Relaxed structures from a DFT study of these cases:
- diethylzinc adsorbed on a full inhibitor layer of (dimethylamino)trimethylsilane (bound by SiMe3(NMe2) + H* → SiC3H9* + C2H7N; 2.8 per nm²) on amorphous SiO2 with 4.1 OH per nm²
- the reaction O-H* + ZnEt2 → O-ZnEt* + C2H6 (ZnEt2 = diethylzinc) at a full inhibitor layer of (dimethylamino)trimethylsilane (bound by SiMe3(NMe2) + H* → SiC3H9* + C2H7N; 2.8 per nm²) on amorphous SiO2 with 4.1 OH per nm²
- the reaction O-[C3H9Si]* + ZnEt2 → O-ZnEt* + [C3H9Si]Et (ZnEt2 = diethylzinc) at a full inhibitor layer of (dimethylamino)trimethylsilane (bound by SiMe3(NMe2) + H* → SiC3H9* + C2H7N; 2.8 per nm²) on amorphous SiO2 with 4.1 OH per nm²
- diethylzinc adsorbed on a full inhibitor layer of (dimethylamino)trimethylsilane (bound by SiMe3(NMe2) + H* → SiC3H9* + C2H7N; 2.8 per nm²), less one molecule per cell, on amorphous SiO2 with 4.1 OH per nm²
- the reaction O-H* + ZnEt2 → O-ZnEt* + C2H6 (ZnEt2 = diethylzinc) at a full inhibitor layer of (dimethylamino)trimethylsilane (bound by SiMe3(NMe2) + H* → SiC3H9* + C2H7N; 2.8 per nm²), less one molecule per cell, on amorphous SiO2 with 4.1 OH per nm²
- the reaction O-[C3H9Si]* + ZnEt2 → O-ZnEt* + [C3H9Si]Et (ZnEt2 = diethylzinc) at a full inhibitor layer of (dimethylamino)trimethylsilane (bound by SiMe3(NMe2) + H* → SiC3H9* + C2H7N; 2.8 per nm²), less one molecule per cell, on amorphous SiO2 with 4.1 OH per nm²

They can include metastable forms and reference structures, such as a clean host or a free molecule. Learned potentials proposed many of the starting structures, and made any amorphous part.

A slab (C13H46O60Si32Zn), relaxed in r2SCAN+rVV10 with the first 34 atoms held:
152
Lattice="12.0481 0 0 -0.1842 12.0409 0 0 0 27.5" pbc="T T F"
H 6.495 8.504 6
H 1.397 2.37 6.221
H 5.891 4.253 6.189
H 11.44 11.547 6.235
O 0.269 11.591 6.618
O 0.771 2.226 6.933
O 8.161 3.645 7.092
H 10.633 4.226 7.212
Si 6.606 3.958 7.436
Si 6.571 8.685 7.449
Si 0.771 0.764 7.654
O 7.192 10.182 7.743
H 2.94 4.14 7.884
Si 9.444 3.98 8.027
O 5.941 2.668 8.148
O 7.549 7.546 8.092
O 5.076 8.57 8.086
O 2.237 0.405 8.21
O 6.488 5.182 8.481
O 9.145 0.083 8.704
O 11.695 0.874 8.784
O 9.067 5.368 8.81
O 3.884 10.753 8.875
O 9.703 2.679 8.951
Si 7.654 6.183 8.968
Si 7.948 10.878 9
Si 3.326 0.06 9.347
Si 10.2 1.178 9.301
Si 4.285 9.267 9.312
O 8.806 9.659 9.647
O 2.968 8.441 9.835
O 6.863 11.426 10.101
O 5.329 9.28 10.562
O 2.308 11.819 10.685
Si 3.015 4.303 9.327
O 3.041 5.899 9.454
O 4.471 1.161 9.661
Si 5.356 2.515 9.657
O 4.375 3.741 9.991
O 1.796 3.619 10.147
O 7.287 6.452 10.515
Si 2.861 7.02 10.57
O 6.54 2.635 10.762
O 10.339 1.097 10.907
Si 9.21 9.478 11.213
O 1.414 6.781 11.262
O 11.735 3.279 11.547
O 10.689 10.012 11.509
O 4.137 7.04 11.587
O 9.042 3.186 11.734
Si 1.303 3.327 11.665
O 9.005 7.959 11.703
Si 7.113 11.475 11.72
Si 10.451 2.375 11.911
Si 7.666 7.079 11.942
Si 4.969 8.409 11.921
Si 7.604 2.461 11.964
Si 1.993 0.294 12.129
O 7.902 0.878 12.072
O 8.2 10.365 12.093
O 1.966 1.929 12.194
O 0.312 11.825 12.375
O 6.409 7.968 12.529
O 1.707 4.584 12.642
Si 1.18 6.131 12.735
Si 11.377 10.639 12.834
O 5.914 11.214 12.782
O 3.987 9.259 12.88
O 7.973 5.954 13.051
O 11.715 6.141 13.322
O 2.742 11.628 13.255
O 10.691 1.884 13.419
O 7.089 2.877 13.443
O 0.17 9.387 13.427
O 1.937 7.218 13.694
O 10.305 11.323 13.856
Si 3.351 10.292 13.957
Si 1.131 8.481 14.368
Si 5.928 11.327 14.429
Si 10.223 0.772 14.498
H 4.368 3.487 14.511
H 5.318 4.973 14.644
Si 8.324 6.186 14.625
O 9.692 7.062 14.706
O 6.096 0.856 14.799
O 8.678 1.152 14.84
Si 7.273 1.954 14.781
Si 11.216 6.556 14.833
H 6.615 7.594 14.815
H 1.946 1.822 14.861
O 2.262 9.511 14.879
H 0.79 3.158 15.013
O 4.516 10.748 14.958
C 4.686 4.276 15.2
O 7.117 10.533 15.151
O 7.092 6.949 15.347
O 8.699 4.828 15.41
O 0.123 7.752 15.419
H 3.793 4.817 15.521
C 1.393 2.439 15.573
H 8.032 4.178 15.726
O 11.054 0.89 15.852
H 10.473 4.836 15.925
O 11.329 5.299 15.854
O 7.041 2.921 16.061
H 2.124 3.014 16.144
H 1.997 5.521 16.334
H 9.397 8.791 16.252
H 9.987 10.444 16.435
H 1.384 11.332 16.515
Si 0.325 1.424 16.706
Si 5.585 3.57 16.666
H 4.358 1.409 16.808
C 9.28 9.71 16.825
Si 7.543 10.348 16.773
H 4.019 6.867 16.901
H 2.628 7.927 17.047
H 6.341 8.203 17.176
C 1.028 11.959 17.336
H 8.414 0.646 17.355
C 2.145 5.815 17.381
C 4.606 2.222 17.494
H 6.67 5.654 17.471
C 3.086 7.023 17.456
H 5.297 9.599 17.474
H 6.671 0.418 17.561
C 6.314 9.212 17.583
H 11.212 3.345 17.747
C 7.461 11.98 17.671
H 2.083 0.195 17.936
H 3.67 2.643 17.871
C 6.108 4.832 17.917
H 2.607 4.948 17.87
H 9.558 9.501 17.862
H 0.372 11.347 17.96
C 11.742 2.463 18.113
Zn 0.351 6.114 18.06
H 9.442 4.913 18.198
H 10.235 7.308 18.163
H 5.143 1.807 18.35
H 5.229 5.26 18.405
H 3.363 7.255 18.488
H 0.523 2.813 18.735
H 6.729 4.368 18.687
H 6.53 9.148 18.653
H 7.605 11.786 18.738
H 11.056 1.904 18.754
C 10.694 6.587 18.851
C 9.707 5.445 19.117
H 8.768 5.808 19.548
H 10.114 4.702 19.807
H 10.873 7.141 19.779

A slab (C9H36O60Si32), relaxed in r2SCAN+rVV10 with the first 34 atoms held:
137
Lattice="12.0481 0 0 -0.1842 12.0409 0 0 0 27.5" pbc="T T F"
H 6.495 8.504 6
H 1.397 2.37 6.221
H 5.891 4.253 6.189
H 11.44 11.547 6.235
O 0.269 11.591 6.618
O 0.771 2.226 6.933
O 8.161 3.645 7.092
H 10.633 4.226 7.212
Si 6.606 3.958 7.436
Si 6.571 8.685 7.449
Si 0.771 0.764 7.654
O 7.192 10.182 7.743
H 2.94 4.14 7.884
Si 9.444 3.98 8.027
O 5.941 2.668 8.148
O 7.549 7.546 8.092
O 5.076 8.57 8.086
O 2.237 0.405 8.21
O 6.488 5.182 8.481
O 9.145 0.083 8.704
O 11.695 0.874 8.784
O 9.067 5.368 8.81
O 3.884 10.753 8.875
O 9.703 2.679 8.951
Si 7.654 6.183 8.968
Si 7.948 10.878 9
Si 3.326 0.06 9.347
Si 10.2 1.178 9.301
Si 4.285 9.267 9.312
O 8.806 9.659 9.647
O 2.968 8.441 9.835
O 6.863 11.426 10.101
O 5.329 9.28 10.562
O 2.308 11.819 10.685
Si 3.013 4.302 9.327
O 3.041 5.898 9.452
O 4.472 1.16 9.661
Si 5.356 2.515 9.656
O 4.373 3.74 9.991
O 1.795 3.616 10.148
O 7.29 6.453 10.516
Si 2.86 7.019 10.569
O 6.542 2.638 10.758
O 10.337 1.1 10.907
Si 9.212 9.48 11.212
O 1.414 6.775 11.259
O 10.693 10.014 11.502
O 11.738 3.276 11.556
O 4.138 7.038 11.584
O 9.041 3.187 11.744
Si 1.306 3.326 11.669
O 9.008 7.962 11.704
Si 7.114 11.476 11.719
Si 10.451 2.374 11.916
Si 7.672 7.078 11.943
Si 4.971 8.406 11.919
Si 7.601 2.464 11.965
Si 1.994 0.294 12.13
O 7.898 0.88 12.072
O 8.203 10.368 12.091
O 1.97 1.929 12.2
O 0.31 11.832 12.374
O 6.41 7.962 12.531
O 1.717 4.583 12.642
Si 1.185 6.13 12.737
Si 11.378 10.64 12.828
O 5.916 11.215 12.782
O 3.991 9.258 12.878
O 7.987 5.952 13.046
O 11.728 6.134 13.335
O 2.742 11.624 13.255
O 10.689 1.879 13.424
O 7.07 2.878 13.439
O 0.181 9.396 13.419
O 1.946 7.225 13.684
O 10.297 11.318 13.846
Si 3.353 10.288 13.955
Si 1.133 8.482 14.364
Si 5.928 11.326 14.427
Si 10.209 0.763 14.493
Si 8.353 6.16 14.621
H 4.242 3.53 14.665
O 9.714 7.036 14.718
O 6.084 0.854 14.803
O 8.664 1.154 14.829
Si 7.258 1.954 14.776
H 5.201 5.012 14.778
H 6.629 7.545 14.817
H 1.891 1.808 14.936
Si 11.245 6.539 14.861
O 2.27 9.506 14.882
O 4.519 10.741 14.957
O 7.122 10.536 15.147
H 0.8 3.189 15.162
C 4.609 4.296 15.353
O 8.725 4.79 15.387
O 7.116 6.911 15.354
O 0.135 7.759 15.416
C 1.368 2.413 15.681
H 8.046 4.163 15.712
H 3.738 4.827 15.745
O 11.025 0.861 15.855
H 10.569 4.778 15.927
O 11.389 5.293 15.877
O 7.025 2.919 16.057
H 2.127 2.917 16.282
H 9.295 8.638 16.315
H 9.973 10.263 16.393
H 1.343 11.298 16.557
Si 5.608 3.559 16.738
Si 0.264 1.379 16.76
C 9.234 9.592 16.836
Si 7.534 10.321 16.766
H 4.399 1.395 16.927
H 6.204 8.245 17.119
H 8.54 0.566 17.349
C 0.965 11.907 17.381
H 6.785 0.459 17.534
H 6.736 5.641 17.472
H 5.251 9.694 17.473
C 4.669 2.207 17.605
C 6.241 9.241 17.56
C 7.538 11.957 17.663
H 11.121 3.275 17.824
H 9.518 9.429 17.88
H 2.005 0.142 18.004
H 3.745 2.621 18.019
C 6.193 4.829 17.958
H 0.303 11.279 17.982
C 11.617 2.368 18.175
H 5.238 1.79 18.438
H 5.341 5.271 18.479
H 6.462 9.125 18.625
H 10.891 1.779 18.74
H 6.844 4.375 18.709
H 7.656 11.763 18.733
H 0.359 2.675 18.865

A slab (C13H46O60Si32Zn), relaxed in r2SCAN+rVV10 with the first 34 atoms held:
152
Lattice="12.0481 0 0 -0.1842 12.0409 0 0 0 27.5" pbc="T T F"
H 6.495 8.504 6
H 1.397 2.37 6.221
H 5.891 4.253 6.189
H 11.44 11.547 6.235
O 0.269 11.591 6.618
O 0.771 2.226 6.933
O 8.161 3.645 7.092
H 10.633 4.226 7.212
Si 6.606 3.958 7.436
Si 6.571 8.685 7.449
Si 0.771 0.764 7.654
O 7.192 10.182 7.743
H 2.94 4.14 7.884
Si 9.444 3.98 8.027
O 5.941 2.668 8.148
O 7.549 7.546 8.092
O 5.076 8.57 8.086
O 2.237 0.405 8.21
O 6.488 5.182 8.481
O 9.145 0.083 8.704
O 11.695 0.874 8.784
O 9.067 5.368 8.81
O 3.884 10.753 8.875
O 9.703 2.679 8.951
Si 7.654 6.183 8.968
Si 7.948 10.878 9
Si 3.326 0.06 9.347
Si 10.2 1.178 9.301
Si 4.285 9.267 9.312
O 8.806 9.659 9.647
O 2.968 8.441 9.835
O 6.863 11.426 10.101
O 5.329 9.28 10.562
O 2.308 11.819 10.685
Si 3.011 4.303 9.327
O 3.04 5.898 9.45
O 4.471 1.16 9.661
Si 5.355 2.515 9.657
O 4.369 3.738 9.99
O 1.791 3.622 10.15
O 7.299 6.459 10.517
Si 2.866 7.019 10.568
O 6.536 2.637 10.765
O 10.329 1.097 10.908
Si 9.217 9.481 11.208
O 1.42 6.785 11.259
O 10.697 10.027 11.479
O 11.731 3.268 11.555
O 4.146 7.032 11.58
Si 1.298 3.327 11.668
O 9.018 7.967 11.71
Si 7.113 11.467 11.718
O 9.031 3.179 11.754
Si 10.442 2.37 11.919
Si 7.683 7.078 11.949
Si 4.977 8.402 11.918
Si 7.59 2.457 11.975
Si 1.998 0.3 12.129
O 7.886 0.873 12.08
O 8.211 10.37 12.091
O 1.976 1.935 12.201
O 0.31 11.848 12.37
O 6.415 7.959 12.532
O 1.695 4.586 12.645
Si 1.164 6.135 12.727
Si 11.383 10.647 12.806
O 5.913 11.184 12.774
O 3.978 9.244 12.871
O 8.008 5.95 13.043
O 11.694 6.17 13.286
O 2.743 11.623 13.255
O 10.685 1.869 13.424
O 0.199 9.401 13.373
O 7.056 2.857 13.453
O 1.926 7.206 13.706
O 10.3 11.307 13.835
Si 3.346 10.278 13.949
Si 1.116 8.491 14.348
Si 5.928 11.29 14.418
Si 10.206 0.749 14.486
H 4.278 3.466 14.629
Si 8.363 6.07 14.633
O 6.084 0.815 14.792
O 8.662 1.125 14.835
Si 7.253 1.922 14.781
H 5.199 4.966 14.804
O 9.724 6.939 14.796
H 6.652 7.474 14.844
Si 11.27 6.489 14.855
O 2.256 9.506 14.879
H 1.933 1.705 14.992
H 0.843 3.103 15.015
O 4.519 10.71 14.953
O 7.123 10.499 15.136
C 4.602 4.228 15.343
O 8.703 4.667 15.318
O 7.12 6.818 15.372
O 0.096 7.802 15.399
C 1.378 2.387 15.642
H 8.025 4.098 15.722
H 3.705 4.734 15.711
O 11.04 0.828 15.844
O 11.623 5.266 15.811
O 6.993 2.846 16.087
H 2.124 2.937 16.224
H 9.402 8.705 16.227
H 10.003 10.358 16.369
Si 5.575 3.483 16.745
Si 7.565 10.29 16.743
Si 0.202 1.476 16.759
H 3.649 6.906 16.755
C 9.296 9.635 16.783
H 4.359 1.319 16.899
H 1.315 11.42 16.881
Zn 0.917 5.457 16.984
H 6.354 8.144 17.137
H 8.47 0.567 17.345
H 10.899 3.418 17.445
H 5.315 9.545 17.434
H 6.661 5.574 17.5
C 6.329 9.152 17.55
C 1.05 0.058 17.612
H 6.728 0.368 17.564
C 4.614 2.127 17.588
H 9.509 5.558 17.648
C 3.191 7.017 17.741
H 2.561 7.909 17.702
C 7.509 11.912 17.664
H 9.589 9.448 17.82
H 3.681 2.532 17.989
C 11.467 2.65 17.978
C 6.157 4.735 17.983
H 11.224 7.396 17.989
C 2.393 5.772 18.148
H 8.721 7.064 18.103
H 3.036 4.888 18.17
H 0.159 11.521 18.212
H 1.848 0.406 18.272
H 5.17 1.706 18.428
H 4 7.224 18.446
C 9.409 6.29 18.451
H 0.174 3.142 18.602
H 5.322 5.137 18.561
H 6.536 9.08 18.621
H 10.782 2.13 18.652
H 6.856 4.272 18.684
H 7.66 11.706 18.728
C 10.758 6.879 18.833
H 1.995 5.887 19.161
H 11.443 6.099 19.181
H 8.941 5.793 19.303
H 10.672 7.607 19.643

A slab (C11H40O60Si32Zn), relaxed in r2SCAN+rVV10 with the first 34 atoms held:
144
Lattice="12.0481 0 0 -0.1842 12.0409 0 0 0 27.5" pbc="T T F"
H 6.495 8.504 6
H 1.397 2.37 6.221
H 5.891 4.253 6.189
H 11.44 11.547 6.235
O 0.269 11.591 6.618
O 0.771 2.226 6.933
O 8.161 3.645 7.092
H 10.633 4.226 7.212
Si 6.606 3.958 7.436
Si 6.571 8.685 7.449
Si 0.771 0.764 7.654
O 7.192 10.182 7.743
H 2.94 4.14 7.884
Si 9.444 3.98 8.027
O 5.941 2.668 8.148
O 7.549 7.546 8.092
O 5.076 8.57 8.086
O 2.237 0.405 8.21
O 6.488 5.182 8.481
O 9.145 0.083 8.704
O 11.695 0.874 8.784
O 9.067 5.368 8.81
O 3.884 10.753 8.875
O 9.703 2.679 8.951
Si 7.654 6.183 8.968
Si 7.948 10.878 9
Si 3.326 0.06 9.347
Si 10.2 1.178 9.301
Si 4.285 9.267 9.312
O 8.806 9.659 9.647
O 2.968 8.441 9.835
O 6.863 11.426 10.101
O 5.329 9.28 10.562
O 2.308 11.819 10.685
Si 3.012 4.301 9.328
O 3.042 5.897 9.45
O 4.471 1.16 9.661
Si 5.356 2.515 9.657
O 4.37 3.737 9.992
O 1.791 3.623 10.153
O 7.297 6.458 10.517
Si 2.868 7.019 10.567
O 6.537 2.634 10.765
O 10.329 1.096 10.908
Si 9.215 9.478 11.209
O 1.423 6.784 11.26
O 10.694 10.026 11.479
O 11.732 3.265 11.56
O 4.147 7.032 11.58
Si 1.299 3.326 11.67
O 9.017 7.964 11.71
Si 7.112 11.466 11.718
O 9.032 3.177 11.759
Si 10.443 2.367 11.922
Si 7.681 7.076 11.949
Si 4.977 8.402 11.918
Si 7.591 2.455 11.977
Si 1.996 0.299 12.128
O 7.887 0.871 12.081
O 8.207 10.366 12.091
O 1.977 1.934 12.203
O 0.307 11.849 12.369
O 6.415 7.962 12.532
O 1.696 4.585 12.648
Si 1.165 6.134 12.727
Si 11.383 10.644 12.805
O 5.912 11.186 12.774
O 3.978 9.244 12.871
O 7.999 5.948 13.045
O 11.695 6.172 13.283
O 2.74 11.622 13.255
O 10.685 1.861 13.426
O 0.205 9.4 13.366
O 7.056 2.855 13.455
O 1.927 7.203 13.708
O 10.301 11.298 13.838
Si 3.345 10.277 13.948
Si 1.118 8.49 14.346
Si 5.926 11.291 14.418
Si 10.205 0.741 14.488
H 4.281 3.483 14.648
Si 8.356 6.084 14.634
O 6.084 0.815 14.797
O 8.662 1.122 14.836
Si 7.254 1.921 14.783
H 5.199 4.987 14.82
Si 11.264 6.498 14.849
O 9.721 6.949 14.779
H 6.678 7.527 14.848
O 2.257 9.504 14.879
H 1.915 1.724 14.981
H 0.816 3.114 15.025
O 4.516 10.713 14.952
O 7.117 10.494 15.138
O 8.694 4.692 15.34
C 4.608 4.244 15.362
O 7.119 6.847 15.369
O 0.094 7.805 15.396
C 1.362 2.397 15.643
H 8.02 4.11 15.729
H 3.711 4.747 15.737
O 11.036 0.817 15.848
O 11.612 5.273 15.808
O 6.997 2.847 16.088
H 2.111 2.947 16.222
H 9.293 8.604 16.297
H 9.965 10.231 16.408
Si 0.198 1.47 16.76
Si 5.59 3.497 16.756
H 3.653 6.898 16.824
C 9.223 9.55 16.832
Si 7.522 10.273 16.756
H 4.361 1.343 16.919
H 1.321 11.42 16.863
Zn 0.914 5.448 16.967
H 6.23 8.172 17.132
H 8.486 0.534 17.348
H 5.231 9.61 17.393
H 10.875 3.393 17.464
H 6.715 5.571 17.493
C 6.227 9.184 17.537
C 1.063 0.055 17.601
H 6.738 0.38 17.559
C 4.625 2.15 17.606
H 2.538 7.909 17.732
C 7.506 11.9 17.667
C 3.162 7.014 17.794
H 9.495 9.372 17.877
H 3.696 2.563 18.009
C 11.456 2.628 17.988
C 6.19 4.75 17.985
H 2.984 4.886 18.227
C 2.346 5.774 18.18
H 0.181 11.514 18.209
H 1.868 0.405 18.252
H 5.179 1.724 18.445
H 5.357 5.18 18.546
H 3.949 7.219 18.526
H 0.16 3.125 18.612
H 6.405 9.112 18.614
H 10.782 2.093 18.661
H 6.87 4.282 18.701
H 7.646 11.697 18.733
H 1.915 5.893 19.179

A slab (C9H36O60Si32), relaxed in r2SCAN+rVV10 with the first 34 atoms held:
137
Lattice="12.0481 0 0 -0.1842 12.0409 0 0 0 27.5" pbc="T T F"
H 6.495 8.504 6
H 1.397 2.37 6.221
H 5.891 4.253 6.189
H 11.44 11.547 6.235
O 0.269 11.591 6.618
O 0.771 2.226 6.933
O 8.161 3.645 7.092
H 10.633 4.226 7.212
Si 6.606 3.958 7.436
Si 6.571 8.685 7.449
Si 0.771 0.764 7.654
O 7.192 10.182 7.743
H 2.94 4.14 7.884
Si 9.444 3.98 8.027
O 5.941 2.668 8.148
O 7.549 7.546 8.092
O 5.076 8.57 8.086
O 2.237 0.405 8.21
O 6.488 5.182 8.481
O 9.145 0.083 8.704
O 11.695 0.874 8.784
O 9.067 5.368 8.81
O 3.884 10.753 8.875
O 9.703 2.679 8.951
Si 7.654 6.183 8.968
Si 7.948 10.878 9
Si 3.326 0.06 9.347
Si 10.2 1.178 9.301
Si 4.285 9.267 9.312
O 8.806 9.659 9.647
O 2.968 8.441 9.835
O 6.863 11.426 10.101
O 5.329 9.28 10.562
O 2.308 11.819 10.685
Si 3.018 4.302 9.329
O 3.038 5.897 9.459
O 4.474 1.161 9.663
Si 5.362 2.514 9.66
O 4.38 3.74 9.993
O 1.801 3.612 10.151
O 7.295 6.471 10.51
Si 2.86 7.022 10.574
O 6.553 2.639 10.766
O 10.33 1.084 10.906
Si 9.209 9.482 11.214
O 1.412 6.776 11.266
O 10.69 10.019 11.498
O 11.742 3.256 11.554
O 4.136 7.039 11.589
Si 1.312 3.319 11.669
O 9.017 7.966 11.716
Si 7.105 11.472 11.717
O 9.055 3.17 11.822
Si 10.472 2.337 11.922
Si 7.67 7.093 11.944
Si 4.976 8.406 11.925
Si 7.59 2.444 11.991
Si 1.996 0.29 12.132
O 7.909 0.87 12.072
O 8.192 10.364 12.09
O 1.975 1.926 12.205
O 0.306 11.835 12.366
O 6.412 7.961 12.523
O 1.707 4.58 12.644
Si 1.177 6.129 12.741
Si 11.381 10.638 12.823
O 5.885 11.242 12.755
O 3.987 9.257 12.876
O 8 5.924 12.992
O 11.717 6.129 13.34
O 2.734 11.617 13.26
O 10.714 1.857 13.434
O 0.189 9.396 13.409
O 7.065 2.867 13.464
O 1.933 7.215 13.7
H 9.305 3.851 13.769
O 10.299 11.306 13.844
Si 3.358 10.284 13.96
Si 1.129 8.485 14.369
Si 5.929 11.34 14.404
Si 10.217 0.743 14.509
Si 8.556 5.776 14.505
O 9.264 4.305 14.62
H 5.243 4.599 14.65
O 6.107 0.857 14.805
O 8.683 1.15 14.84
Si 7.28 1.969 14.834
Si 11.298 6.491 14.902
O 9.72 6.852 14.857
O 2.272 9.501 14.887
O 4.525 10.754 14.951
H 2.059 1.719 15.097
H 0.866 3.024 15.057
O 7.146 10.534 15.052
H 3.837 3.814 15.284
H 6.515 5.7 15.393
O 0.116 7.776 15.419
C 4.697 4.419 15.583
O 7.391 6.049 15.582
C 1.417 2.351 15.716
H 11.05 4.509 15.76
O 11.054 0.834 15.858
O 11.636 5.265 15.902
H 4.299 5.372 15.944
H 9.541 8.94 15.872
O 7.052 2.879 16.129
H 2.062 2.973 16.339
H 6.53 7.919 16.637
Si 7.548 10.169 16.639
H 9.998 10.506 16.551
H 1.314 11.237 16.622
C 9.327 9.653 16.667
Si 0.277 1.341 16.787
H 4.361 1.407 16.863
Si 5.706 3.504 16.887
H 5.358 9.152 17.139
C 6.399 8.829 17.222
H 8.141 0.466 17.416
C 0.954 11.869 17.437
C 4.655 2.146 17.611
H 9.566 9.169 17.618
H 6.267 12.037 17.649
C 7.298 11.683 17.699
H 11.14 3.267 17.827
H 6.952 5.397 17.905
H 2.005 0.103 18.044
H 3.744 2.582 18.032
H 0.288 11.265 18.058
C 11.619 2.351 18.18
C 6.3 4.6 18.262
H 6.593 8.584 18.269
H 5.173 1.633 18.423
H 10.872 1.774 18.73
H 7.508 11.433 18.743
H 5.451 5.057 18.778
H 0.353 2.643 18.884
H 6.852 4.009 18.996

A slab (C13H46O60Si32Zn), relaxed in r2SCAN+rVV10 with the first 34 atoms held:
152
Lattice="12.0481 0 0 -0.1842 12.0409 0 0 0 27.5" pbc="T T F"
H 6.495 8.504 6
H 1.397 2.37 6.221
H 5.891 4.253 6.189
H 11.44 11.547 6.235
O 0.269 11.591 6.618
O 0.771 2.226 6.933
O 8.161 3.645 7.092
H 10.633 4.226 7.212
Si 6.606 3.958 7.436
Si 6.571 8.685 7.449
Si 0.771 0.764 7.654
O 7.192 10.182 7.743
H 2.94 4.14 7.884
Si 9.444 3.98 8.027
O 5.941 2.668 8.148
O 7.549 7.546 8.092
O 5.076 8.57 8.086
O 2.237 0.405 8.21
O 6.488 5.182 8.481
O 9.145 0.083 8.704
O 11.695 0.874 8.784
O 9.067 5.368 8.81
O 3.884 10.753 8.875
O 9.703 2.679 8.951
Si 7.654 6.183 8.968
Si 7.948 10.878 9
Si 3.326 0.06 9.347
Si 10.2 1.178 9.301
Si 4.285 9.267 9.312
O 8.806 9.659 9.647
O 2.968 8.441 9.835
O 6.863 11.426 10.101
O 5.329 9.28 10.562
O 2.308 11.819 10.685
Si 3.018 4.306 9.327
O 3.051 5.901 9.456
O 4.475 1.16 9.663
Si 5.362 2.514 9.661
O 4.374 3.736 9.994
O 1.791 3.633 10.147
O 7.3 6.468 10.514
Si 2.863 7.022 10.572
O 6.552 2.651 10.767
O 10.327 1.075 10.904
Si 9.196 9.491 11.222
O 1.413 6.775 11.258
O 11.734 3.245 11.548
O 10.672 10.031 11.52
O 4.133 7.044 11.594
Si 1.303 3.321 11.661
O 9.011 7.972 11.725
Si 7.095 11.485 11.72
O 9.059 3.168 11.836
Si 10.471 2.321 11.925
Si 7.663 7.103 11.945
Si 4.972 8.411 11.926
O 7.919 0.878 12.043
Si 7.585 2.447 11.997
Si 1.993 0.292 12.126
O 8.17 10.365 12.099
O 1.979 1.929 12.181
O 0.298 11.847 12.35
O 6.408 7.967 12.525
O 1.675 4.577 12.65
Si 1.16 6.13 12.728
Si 11.398 10.64 12.831
O 5.871 11.299 12.762
O 3.996 9.267 12.882
O 7.98 5.943 13.014
O 11.687 6.171 13.304
O 2.712 11.607 13.257
O 10.722 1.831 13.431
O 0.229 9.396 13.381
O 7.069 2.87 13.47
H 9.303 3.784 13.692
O 1.927 7.193 13.703
O 10.363 11.29 13.91
Si 3.354 10.29 13.963
Si 1.139 8.477 14.36
Si 5.903 11.397 14.415
Si 10.202 0.737 14.52
H 1.224 1.697 14.506
O 9.395 4.29 14.512
Si 8.596 5.716 14.48
O 8.645 1.073 14.757
O 6.077 0.904 14.853
Si 7.287 1.981 14.863
Si 11.304 6.492 14.882
O 9.71 6.812 14.912
O 2.288 9.477 14.889
O 7.11 10.56 15.049
O 4.504 10.788 14.955
H 3.356 4.404 15.098
H 5.064 4.063 15.264
H 4.458 5.747 15.338
H 6.617 5.3 15.434
O 0.096 7.791 15.403
C 1.523 1.924 15.529
H 2.562 1.608 15.645
H 1.488 3.012 15.635
H 11.228 4.444 15.632
C 4.261 4.709 15.631
O 7.449 5.752 15.634
O 11.724 5.248 15.832
O 10.945 0.949 15.919
H 9.546 9.032 16.005
O 7.196 2.9 16.139
H 0.779 10.762 16.372
H 6.593 7.877 16.501
Si 7.454 10.185 16.643
H 9.88 10.654 16.619
Si 0.347 1.096 16.717
C 9.257 9.769 16.755
H 5.316 9.004 16.994
Zn 8.274 3.947 17.14
C 6.372 8.75 17.118
C 0.726 11.442 17.223
H 1.645 5.193 17.414
H 7.873 0.477 17.477
Si 4.044 4.56 17.494
H 4.732 2.189 17.559
H 9.243 6.865 17.595
H 6.021 11.964 17.645
H 2.978 2.305 17.744
H 9.487 9.351 17.739
H 1.724 11.481 17.666
C 7.066 11.655 17.725
H 5.95 6.123 17.834
H 2.647 6.59 17.787
C 3.925 2.765 18.021
H 11.913 3.189 17.954
C 2.517 5.522 17.985
H 0.047 11.002 17.956
H 10.438 4.703 18.12
C 0.027 2.143 18.22
H 6.534 8.469 18.162
H 6.33 4.489 18.355
C 9.394 4.844 18.407
C 5.551 5.267 18.383
C 9.092 6.337 18.538
H 11.194 1.789 18.761
H 8.06 6.52 18.842
H 7.255 11.398 18.771
H 0.875 2.111 18.908
H 2.285 5.408 19.046
H 4.03 2.679 19.106
H 9.743 6.805 19.284
H 9.272 4.338 19.37
C 5.295 5.659 19.84
H 4.578 6.48 19.902
H 6.209 5.981 20.344
H 4.884 4.825 20.417
